Relaxed structures: Fm-3m Al(111) on R-3 Y6WO12(10-11)

12 cells of Al(111) on 2 of Y6WO12(10-11), with [01-1] along [10-1-2]; the film is strained by −0.1% and −0.9% in the plane and +0.5% along its normal. The learned potential PET-MAD placed the film on the substrate, for up to three pairs of terminations. DFT then relaxed up to 6 Å on each side of the interface, with the rest of the substrate held and the rest of the film rigid, and the same atoms of each slab alone.

The interface (Al72O72W6Y36), relaxed in r2SCAN+rVV10:
186
Lattice="5.4516 6.3453 0 -7.3853 6.3453 0 0 0 44.8" pbc="T T F"
O -3.039 7.253 6.564
O 3.379 7.253 6.564
O 0.567 2.704 6.679
O -0.4 9.049 6.679
Y -4.775 8.245 6.949
Y 1.644 8.245 6.949
O -3.413 4.144 7.428
O 3.005 4.144 7.428
Y 0.797 4.567 7.597
Y -0.17 10.912 7.597
O -6.019 6.656 7.875
O 0.4 6.656 7.875
Y -0.657 1.414 8.021
Y -1.624 7.759 8.021
O -0.98 3.817 8.791
O -1.947 10.162 8.791
O -4.101 8.564 9.112
O 2.318 8.564 9.112
W -2.797 4.142 9.217
W -3.764 10.488 9.217
O -2.63 6.002 9.393
O 3.789 6.002 9.393
O -4.756 4.468 9.664
O 1.663 4.468 9.664
Y -5.184 6.79 10.097
Y 1.234 6.79 10.097
O 0.281 1.538 10.189
O -0.686 7.883 10.189
Y 0.053 3.515 11.127
O -2.321 3.985 11.075
Y -0.914 9.86 11.127
O -3.288 10.331 11.075
Y -1.908 6.523 11.605
Y 4.51 6.523 11.605
O -6.323 5.676 11.726
O 0.095 5.676 11.726
O -4.012 7.173 11.871
O 2.406 7.173 11.871
O -0.822 2.142 12.723
O -1.789 8.487 12.723
O 1.489 3.639 12.868
O 0.522 9.984 12.868
Y -2.926 2.792 12.99
Y -3.892 9.137 12.99
Y -4.873 5.776 13.461
Y 1.546 5.776 13.461
O -2.496 5.354 13.573
O 3.923 5.354 13.573
O -5.144 7.761 14.316
O 1.274 7.761 14.316
Y 0.318 2.59 14.525
Y -0.649 8.935 14.525
O -0.076 4.934 14.96
O -1.043 11.28 14.96
O -2.151 3.307 15.22
O -3.118 9.653 15.22
W -1.934 5.22 15.419
W 4.485 5.22 15.419
O -0.749 0.787 15.619
O -1.716 7.132 15.619
O -3.792 5.506 15.879
O 2.627 5.506 15.879
Y -4.185 7.85 16.314
Y 2.234 7.85 16.314
O 1.277 2.679 16.523
O 0.31 9.024 16.523
O -1.371 5.086 17.266
O -2.338 11.431 17.266
Y -5.413 4.664 17.378
Y 1.006 4.664 17.378
Y 0.025 1.303 17.849
Y -0.942 7.648 17.849
O -5.356 6.801 17.971
O 1.062 6.801 17.971
O -2.078 1.953 18.116
O -3.045 8.298 18.116
O 0.145 3.267 18.968
O -0.822 9.612 18.968
O -3.966 4.74 19.108
O 2.467 4.743 19.103
Y -1.958 3.919 19.227
Y -2.934 10.238 19.239
Y -3.923 6.889 19.711
Y 2.514 6.897 19.688
O -1.581 6.496 19.781
O 4.881 6.466 19.808
O -4.189 8.869 20.628
O 2.275 8.882 20.625
Y 1.28 3.71 20.774
Y 0.324 10.005 20.75
O 0.84 6.022 20.985
O -5.508 5.95 21.21
O -1.223 4.455 21.434
O -2.216 10.753 21.469
W -0.935 6.33 21.605
W 5.371 6.287 21.667
O 0.105 1.935 21.803
O -0.858 8.278 21.807
O -2.827 6.593 22.172
O 3.544 6.569 22.176
Y -2.158 2.691 22.6
Y -3.168 8.937 22.629
O -4.264 3.697 22.875
O 2.201 3.76 22.898
O -0.093 6.35 23.341
Y -4.548 5.767 23.368
O -6.753 6.336 23.417
Y 2.054 5.743 23.776
Y 0.944 2.227 23.938
Y 0.033 8.507 23.985
O -0.812 3.513 24.176
O -4.374 7.747 24.291
O 2.273 7.94 24.276
O -1.922 9.45 24.323
Al -0.865 4.068 25.87
Al 2.697 8.173 26.046
Al -4.331 7.486 26.138
Al -2.359 9.574 26.051
Al -3.486 4.635 26.554
Al 3.867 5.71 26.61
Al 2.006 3.66 26.663
Al -6.154 5.377 26.665
Al -1.729 6.787 26.661
Al 0.104 1.56 26.823
Al 0.879 6.151 26.753
Al 0.158 8.909 26.959
Al 2.579 6.877 28.935
Al -2.948 7.929 28.935
Al 1.724 2.084 29.011
Al -1.088 2.644 28.997
Al 3.522 4.211 28.984
Al 0.75 4.688 29.018
Al -2.018 5.24 28.968
Al -4.732 5.801 28.966
Al 5.336 6.324 29.028
Al -1.15 10.032 29.024
Al -0.216 7.318 29.076
Al 1.649 9.493 29.07
Al 0.435 3.164 31.318
Al -2.32 3.692 31.318
Al 2.252 5.279 31.318
Al -0.503 5.808 31.318
Al -3.258 6.336 31.318
Al -6.013 6.865 31.318
Al 4.069 7.394 31.318
Al 1.314 7.923 31.318
Al -1.441 8.451 31.318
Al -4.196 8.98 31.318
Al 0.376 10.566 31.318
Al -2.379 11.095 31.318
Al 0.141 1.577 33.627
Al 1.959 3.692 33.627
Al -0.796 4.221 33.627
Al -3.551 4.75 33.627
Al 3.776 5.808 33.627
Al 1.021 6.336 33.627
Al -1.734 6.865 33.627
Al -4.489 7.394 33.627
Al 2.838 8.451 33.627
Al 0.083 8.98 33.627
Al -2.672 9.509 33.627
Al -0.855 11.624 33.627
Al 1.666 2.103 35.93
Al -1.089 2.632 35.93
Al 3.483 4.218 35.93
Al 0.728 4.747 35.93
Al -2.027 5.276 35.93
Al -4.782 5.805 35.93
Al 5.3 6.334 35.93
Al 2.545 6.862 35.93
Al -0.21 7.391 35.93
Al -2.964 7.92 35.93
Al 1.608 9.506 35.93
Al -1.147 10.035 35.93
Al 0.435 3.153 38.255
Al -2.32 3.682 38.255
Al 2.253 5.268 38.255
Al -0.502 5.797 38.255
Al -3.257 6.326 38.255
Al -6.012 6.855 38.255
Al 4.07 7.384 38.255
Al 1.315 7.912 38.255
Al -1.44 8.441 38.255
Al -4.195 8.97 38.255
Al 0.377 10.556 38.255
Al -2.378 11.085 38.255

The strained slab of Fm-3m Al(111) alone (Al72), relaxed in r2SCAN+rVV10:
72
Lattice="5.4516 6.3453 0 -7.3853 6.3453 0 0 0 25.6" pbc="T T F"
Al 0.192 1.477 6.989
Al 2.01 3.592 6.989
Al -0.745 4.12 6.989
Al -3.5 4.649 6.989
Al 3.827 5.707 6.989
Al 1.072 6.236 6.989
Al -1.683 6.764 6.989
Al -4.438 7.293 6.989
Al 2.889 8.351 6.989
Al 0.134 8.879 6.989
Al -2.621 9.408 6.989
Al -0.804 11.523 6.989
Al 1.702 2.019 9.358
Al -1.052 2.548 9.357
Al 3.52 4.135 9.358
Al 0.765 4.663 9.357
Al -1.99 5.192 9.358
Al -4.745 5.721 9.358
Al 5.337 6.25 9.357
Al 2.582 6.779 9.358
Al -0.173 7.307 9.358
Al -2.928 7.836 9.358
Al 1.644 9.422 9.358
Al -1.111 9.951 9.358
Al 0.457 3.091 11.646
Al -2.298 3.62 11.646
Al 2.275 5.206 11.646
Al -0.48 5.735 11.646
Al -3.235 6.264 11.646
Al -5.99 6.793 11.646
Al 4.092 7.321 11.646
Al 1.337 7.85 11.646
Al -1.418 8.379 11.646
Al -4.173 8.908 11.646
Al 0.399 10.494 11.646
Al -2.356 11.023 11.646
Al 0.164 1.505 13.954
Al 1.981 3.62 13.954
Al -0.773 4.149 13.954
Al -3.528 4.678 13.954
Al 3.799 5.735 13.954
Al 1.044 6.264 13.954
Al -1.711 6.793 13.954
Al -4.466 7.321 13.954
Al 2.861 8.379 13.954
Al 0.106 8.908 13.954
Al -2.649 9.436 13.954
Al -0.832 11.552 13.954
Al 1.689 2.031 16.258
Al -1.066 2.56 16.258
Al 3.506 4.146 16.258
Al 0.751 4.675 16.258
Al -2.004 5.204 16.258
Al -4.759 5.732 16.258
Al 5.323 6.261 16.258
Al 2.568 6.79 16.258
Al -0.187 7.319 16.258
Al -2.942 7.847 16.258
Al 1.63 9.434 16.258
Al -1.124 9.962 16.258
Al 0.458 3.081 18.582
Al -2.297 3.61 18.582
Al 2.275 5.196 18.582
Al -0.48 5.725 18.582
Al -3.235 6.253 18.582
Al -5.989 6.782 18.582
Al 4.093 7.311 18.582
Al 1.338 7.84 18.582
Al -1.417 8.368 18.582
Al -4.172 8.897 18.582
Al 0.4 10.484 18.582
Al -2.355 11.012 18.582

The interface (Al72O72W6Y36), relaxed in r2SCAN+rVV10:
186
Lattice="5.4516 6.3453 0 -7.3853 6.3453 0 0 0 46.08" pbc="T T F"
O -0.957 5.698 6.953
O -1.924 12.043 6.953
O -2.548 2.606 7.23
O -3.515 8.952 7.23
Y -2.742 6.558 7.331
Y 3.676 6.558 7.331
O -3.786 4.826 8.353
O 2.632 4.826 8.353
O -5.138 7.383 8.364
O 1.28 7.383 8.364
W -4.839 9.185 8.426
W 1.58 9.185 8.426
O 0.691 3.163 8.563
O -0.276 9.508 8.563
Y -6.251 5.489 8.774
Y 0.167 5.489 8.774
O -1.844 6.786 9.214
O 4.575 6.786 9.214
O -3.115 2.874 10.099
O -4.082 9.22 10.099
Y -0.77 2.377 10.201
Y -1.736 8.722 10.201
Y -2.921 5.376 10.601
Y 3.497 5.376 10.601
O -0.876 4.525 10.652
O -1.843 10.87 10.652
O -5.021 6.01 10.868
O 1.397 6.01 10.868
O -2.716 7.333 11.744
O 3.702 7.333 11.744
O 0.583 2.51 11.897
O -0.384 8.855 11.897
Y -4.832 7.923 12.011
Y 1.586 7.923 12.011
Y 0.579 4.65 12.474
Y -0.388 10.995 12.474
O -3.463 4.229 12.586
O 2.956 4.229 12.586
O -6.111 6.636 13.33
O 0.308 6.636 13.33
Y -0.649 1.464 13.539
Y -1.616 7.81 13.539
O -1.043 3.809 13.974
O -2.009 10.154 13.974
O -4.085 8.527 14.234
O 2.334 8.527 14.234
W -2.9 4.095 14.433
W 3.518 4.095 14.433
O -2.683 6.007 14.633
O 3.736 6.007 14.633
O -4.758 4.38 14.893
O 1.66 4.38 14.893
Y -5.152 6.725 15.327
Y 1.267 6.725 15.327
O 0.31 1.553 15.537
O -0.657 7.899 15.537
O -2.338 3.96 16.28
O -3.305 10.306 16.28
Y 0.039 3.539 16.392
Y -0.928 9.884 16.392
Y -1.908 6.523 16.863
Y 4.51 6.523 16.863
O -6.323 5.676 16.984
O 0.095 5.676 16.984
O -4.012 7.173 17.13
O 2.406 7.173 17.13
O -0.822 2.142 17.981
O -1.789 8.487 17.981
O 1.489 3.639 18.127
O 0.522 9.984 18.127
Y -2.926 2.792 18.248
Y -3.892 9.137 18.248
Y -4.873 5.776 18.719
Y 1.546 5.776 18.719
O -2.496 5.354 18.831
O 3.923 5.354 18.831
O -5.144 7.761 19.575
O 1.274 7.761 19.575
Y 0.32 2.582 19.792
Y -0.663 8.921 19.773
O -0.102 4.945 20.203
O -1.039 11.273 20.191
O -3.14 9.647 20.43
O -2.165 3.311 20.518
W -1.932 5.228 20.681
W 4.466 5.226 20.669
O -1.764 7.146 20.909
O -0.743 0.777 20.956
O -3.815 5.509 21.104
O 2.631 5.536 21.126
Y -4.183 7.883 21.54
Y 2.207 7.875 21.615
O 1.294 2.694 21.762
O 0.261 8.978 21.791
O -2.301 11.25 22.448
O -1.398 5.135 22.543
Y 0.004 11.002 22.485
Y 1.04 4.645 22.692
O -5.402 6.771 23.131
Y 0.013 1.422 23.194
Y -0.986 7.598 23.171
O 1.03 6.807 23.274
O -2.163 2.026 23.52
O -3.136 8.354 23.457
O 0.124 3.335 24.184
O 2.59 4.801 24.186
O -3.995 4.667 24.289
O -0.715 9.561 24.333
Y -2.873 10.348 24.426
Y -1.811 4.069 24.572
Y -4.035 6.831 24.814
O 4.903 6.289 24.891
Y 2.567 6.8 24.9
O -1.81 6.482 25.046
Al 0.428 10.177 25.551
Al -6.979 6.012 26.409
Al -1.712 7.002 26.781
Al 2.291 8.921 27.394
Al 1.666 4.055 27.555
Al -4.958 7.793 27.593
Al -2.844 9.784 27.584
Al -0.315 1.952 27.678
Al -3.83 5.246 27.689
Al 0.755 6.694 27.683
Al -1.101 4.524 27.776
Al 3.508 6.08 27.865
Al 0.997 8.28 29.92
Al -1.74 8.794 29.882
Al -4.506 9.335 29.929
Al 0.043 10.917 29.912
Al 0.119 3.514 30.026
Al -2.665 4.032 29.961
Al 1.919 5.613 30.037
Al -0.837 6.184 29.987
Al -3.586 6.734 29.956
Al -6.357 7.2 29.969
Al 3.745 7.737 30.038
Al -2.658 11.401 30.027
Al 1.364 2.436 32.305
Al -1.39 2.965 32.305
Al 3.182 4.551 32.305
Al 0.427 5.08 32.305
Al -2.328 5.609 32.305
Al -5.083 6.138 32.305
Al 4.999 6.666 32.305
Al 2.244 7.195 32.305
Al -0.511 7.724 32.305
Al -3.266 8.253 32.305
Al 1.306 9.839 32.305
Al -1.449 10.368 32.305
Al -0.16 1.907 34.614
Al 1.658 4.022 34.614
Al -1.097 4.551 34.614
Al -3.852 5.08 34.614
Al 3.475 6.138 34.614
Al 0.72 6.666 34.614
Al -2.035 7.195 34.614
Al -4.79 7.724 34.614
Al 2.537 8.781 34.614
Al -0.218 9.31 34.614
Al -2.973 9.839 34.614
Al -1.156 11.954 34.614
Al 0.131 3.494 36.918
Al -2.624 4.022 36.918
Al 1.948 5.609 36.918
Al -0.807 6.138 36.918
Al -3.562 6.666 36.918
Al -6.317 7.195 36.918
Al 3.765 7.724 36.918
Al 1.01 8.253 36.918
Al -1.745 8.781 36.918
Al -4.5 9.31 36.918
Al 0.073 10.896 36.918
Al -2.682 11.425 36.918
Al 1.354 2.435 39.242
Al -1.401 2.964 39.242
Al 3.171 4.55 39.242
Al 0.416 5.079 39.242
Al -2.339 5.608 39.242
Al -5.094 6.137 39.242
Al 4.989 6.666 39.242
Al 2.234 7.194 39.242
Al -0.521 7.723 39.242
Al -3.276 8.252 39.242
Al 1.296 9.838 39.242
Al -1.459 10.367 39.242

The interface (Al72O72W6Y36), relaxed in r2SCAN+rVV10:
186
Lattice="5.4516 6.3453 0 -7.3853 6.3453 0 0 0 46.08" pbc="T T F"
O -3.104 2.957 7.126
O -4.07 9.302 7.126
Y -1.005 2.535 7.251
Y -1.972 8.88 7.251
O -0.96 4.581 7.703
O -1.926 10.927 7.703
Y -3.055 5.119 7.751
Y 3.364 5.119 7.751
O -4.982 6.046 7.837
O 1.437 6.046 7.837
O -2.642 7.29 8.579
O 3.776 7.29 8.579
O 0.517 2.553 8.826
Y -4.852 7.969 8.832
Y 1.567 7.969 8.832
O -0.449 8.898 8.826
Y 0.474 4.734 9.358
Y -0.493 11.079 9.358
O -3.574 4.269 9.646
O 2.845 4.269 9.646
O -6.118 6.669 10.315
O 0.3 6.669 10.315
Y -0.646 1.453 10.519
Y -1.613 7.798 10.519
O -1.067 3.812 10.944
O -2.034 10.157 10.944
O -4.063 8.526 11.186
O 2.356 8.526 11.186
W -2.922 4.072 11.457
W 3.497 4.072 11.457
O -2.678 6.007 11.624
O 3.741 6.007 11.624
O -4.735 4.374 11.979
O 1.683 4.374 11.979
Y -5.152 6.725 12.319
Y 1.267 6.725 12.319
O 0.31 1.553 12.528
O -0.657 7.899 12.528
O -2.338 3.96 13.271
O -3.305 10.306 13.271
Y 0.039 3.539 13.383
Y -0.928 9.884 13.383
Y -1.908 6.523 13.854
Y 4.51 6.523 13.854
O -6.323 5.676 13.976
O 0.095 5.676 13.976
O -4.012 7.173 14.121
O 2.406 7.173 14.121
O -0.822 2.142 14.973
O -1.789 8.487 14.973
O 1.489 3.639 15.118
O 0.522 9.984 15.118
Y -2.926 2.792 15.239
Y -3.892 9.137 15.239
Y -4.873 5.776 15.71
Y 1.546 5.776 15.71
O -2.496 5.354 15.822
O 3.923 5.354 15.822
O -5.144 7.761 16.566
O 1.274 7.761 16.566
Y 0.318 2.59 16.775
Y -0.649 8.935 16.775
O -0.076 4.934 17.209
O -1.043 11.28 17.209
O -2.151 3.307 17.47
O -3.118 9.653 17.47
W -1.934 5.22 17.669
W 4.485 5.22 17.669
O -0.749 0.787 17.869
O -1.716 7.132 17.869
O -3.792 5.506 18.129
O 2.627 5.506 18.129
Y -4.185 7.85 18.564
Y 2.234 7.85 18.564
O 1.277 2.679 18.773
O 0.31 9.024 18.773
O -1.371 5.086 19.516
O -2.338 11.431 19.516
Y -5.413 4.664 19.628
Y 1.006 4.664 19.628
Y 0.013 1.304 20.086
Y -0.945 7.722 20.054
O -5.374 6.81 20.2
O 1.028 6.802 20.187
O -2.084 1.959 20.352
O -3.077 8.329 20.402
O 0.164 3.251 21.305
O -0.786 9.624 21.266
Y -1.997 3.901 21.422
O 2.412 4.736 21.4
O -3.98 4.821 21.405
Y -2.912 10.308 21.519
O -1.588 6.398 21.847
O 4.799 6.314 21.9
Y -4.011 6.949 21.965
Y 2.468 6.898 21.959
O 2.232 8.938 22.776
O -4.163 8.959 22.983
Y 1.27 3.768 23.122
Y 0.332 10.14 23.191
O 0.796 6.03 23.366
O -5.611 6.115 23.377
W -1.046 6.367 23.57
W -0.037 0.098 23.726
O -1.174 4.426 23.67
O -2.066 10.749 23.715
O -0.743 8.164 23.936
O 0.234 1.896 24.005
O 3.527 6.766 24.023
O -2.78 6.652 24.195
Y -2.111 2.571 24.631
Y -2.873 8.904 24.721
O -3.999 3.579 25.14
O 2.558 3.42 25.749
Al 5.131 6.568 26.701
Al 1.48 2.456 26.919
Al 1.253 9.912 26.875
Al 3.202 4.594 27.043
Al 0.444 5.135 27.342
Al -5.032 6.186 27.339
Al -2.235 5.531 27.381
Al 2.343 7.193 27.362
Al -0.415 7.706 27.355
Al -1.444 10.344 27.385
Al -1.201 2.907 27.52
Al -3.093 8.096 27.657
Al 1.789 3.949 29.536
Al 3.594 6.1 29.638
Al -0.031 1.841 29.71
Al -0.978 4.507 29.742
Al -3.758 5.014 29.68
Al 0.839 6.624 29.723
Al -4.701 7.667 29.745
Al 2.639 8.736 29.715
Al -0.103 9.275 29.677
Al -2.877 9.811 29.736
Al -1.063 11.925 29.654
Al -1.884 7.109 29.785
Al 0.276 3.418 32.015
Al -2.479 3.946 32.015
Al 2.093 5.533 32.015
Al -0.661 6.061 32.015
Al -3.416 6.59 32.015
Al -6.171 7.119 32.015
Al 3.911 7.648 32.015
Al 1.156 8.177 32.015
Al -1.599 8.705 32.015
Al -4.354 9.234 32.015
Al 0.218 10.82 32.015
Al -2.537 11.349 32.015
Al 1.507 2.36 34.324
Al -1.248 2.889 34.324
Al 3.324 4.475 34.324
Al 0.569 5.004 34.324
Al -2.186 5.533 34.324
Al -4.94 6.062 34.324
Al 5.142 6.59 34.324
Al 2.387 7.119 34.324
Al -0.368 7.648 34.324
Al -3.123 8.177 34.324
Al 1.449 9.763 34.324
Al -1.306 10.292 34.324
Al -0.02 1.831 36.628
Al 1.797 3.946 36.628
Al -0.957 4.475 36.628
Al -3.712 5.004 36.628
Al 3.615 6.062 36.628
Al 0.86 6.59 36.628
Al -1.895 7.119 36.628
Al -4.65 7.648 36.628
Al 2.677 8.705 36.628
Al -0.078 9.234 36.628
Al -2.833 9.763 36.628
Al -1.016 11.878 36.628
Al 0.266 3.417 38.952
Al -2.489 3.946 38.952
Al 2.083 5.532 38.952
Al -0.672 6.061 38.952
Al -3.427 6.589 38.952
Al -6.182 7.118 38.952
Al 3.9 7.647 38.952
Al 1.145 8.176 38.952
Al -1.61 8.704 38.952
Al -4.365 9.233 38.952
Al 0.208 10.82 38.952
Al -2.547 11.348 38.952
